Relaxed structures: MgY3O

In MgY3O, a fraction x of the Y atoms was replaced by In. Every composition used one cell of 10 atoms with 6 of these sites, and the atoms and the lattice relaxed.

MgY3O (Pm-3m), relaxed in BEEF-vdW (VASP):
{"group": "Pm-3m", "cell": {"a": 4.848}, "sites": [["Mg", "1a", 0, 0, 0], ["O", "1b", 0.5, 0.5, 0.5], ["Y", "3c", 0, 0.5, 0.5]]}

MgY2InO (P4/mmm), relaxed in r2SCAN (our DFT code):
{"group": "P4/mmm", "cell": {"a": 4.674, "c": 5.03}, "sites": [["In", "1c", 0.5, 0.5, 0], ["Mg", "1a", 0, 0, 0], ["O", "1d", 0.5, 0.5, 0.5], ["Y", "2e", 0, 0.5, 0.5]]}

MgY2InO (P4/mmm), relaxed in PBEsol (our DFT code):
{"group": "P4/mmm", "cell": {"a": 4.624, "c": 5.01}, "sites": [["In", "1c", 0.5, 0.5, 0], ["Mg", "1a", 0, 0, 0], ["O", "1d", 0.5, 0.5, 0.5], ["Y", "2e", 0, 0.5, 0.5]]}

MgY2InO (P4/mmm), relaxed in HSE06 (our DFT code):
{"group": "P4/mmm", "cell": {"a": 4.668, "c": 5.04}, "sites": [["In", "1c", 0.5, 0.5, 0], ["Mg", "1a", 0, 0, 0], ["O", "1d", 0.5, 0.5, 0.5], ["Y", "2e", 0, 0.5, 0.5]]}

MgYIn2O (P4/mmm), relaxed in r2SCAN (our DFT code):
{"group": "P4/mmm", "cell": {"a": 4.942, "c": 4.488}, "sites": [["In", "2e", 0, 0.5, 0.5], ["Mg", "1a", 0, 0, 0], ["O", "1d", 0.5, 0.5, 0.5], ["Y", "1c", 0.5, 0.5, 0]]}

MgYIn2O (P4/mmm), relaxed in PBEsol (our DFT code):
{"group": "P4/mmm", "cell": {"a": 4.908, "c": 4.458}, "sites": [["In", "2e", 0, 0.5, 0.5], ["Mg", "1a", 0, 0, 0], ["O", "1d", 0.5, 0.5, 0.5], ["Y", "1c", 0.5, 0.5, 0]]}

MgYIn2O (P4/mmm), relaxed in BEEF-vdW (VASP):
{"group": "P4/mmm", "cell": {"a": 5.227, "c": 4.378}, "sites": [["In", "2e", 0, 0.5, 0.5], ["Mg", "1a", 0, 0, 0], ["O", "1d", 0.5, 0.5, 0.5], ["Y", "1c", 0.5, 0.5, 0]]}

MgYIn2O (P4/mmm), relaxed in HSE06 (our DFT code):
{"group": "P4/mmm", "cell": {"a": 4.966, "c": 4.471}, "sites": [["In", "2e", 0, 0.5, 0.5], ["Mg", "1a", 0, 0, 0], ["O", "1d", 0.5, 0.5, 0.5], ["Y", "1c", 0.5, 0.5, 0]]}

Mg2YIn5O2 (I4/mmm), unstable to distortion according to a learned potential, relaxed in PBEsol (our DFT code):
{"group": "I4/mmm", "cell": {"a": 7.014, "c": 9.097}, "sites": [["In", "2a", 0, 0, 0], ["In", "8f", 0.25, 0.25, 0.25], ["Mg", "4c", 0, 0.5, 0], ["O", "4e", 0, 0, 0.2661], ["Y", "2b", 0, 0, 0.5]]}

Mg2YIn5O2 (I4/mmm), unstable to distortion according to a learned potential, relaxed in HSE06 (our DFT code):
{"group": "I4/mmm", "cell": {"a": 7.089, "c": 9.194}, "sites": [["In", "2a", 0, 0, 0], ["In", "8f", 0.25, 0.25, 0.25], ["Mg", "4c", 0, 0.5, 0], ["O", "4e", 0, 0, 0.2691], ["Y", "2b", 0, 0, 0.5]]}

MgIn3O (Pm-3m), relaxed in BEEF-vdW (VASP):
{"group": "Pm-3m", "cell": {"a": 4.935}, "sites": [["In", "3c", 0, 0.5, 0.5], ["Mg", "1a", 0, 0, 0], ["O", "1b", 0.5, 0.5, 0.5]]}
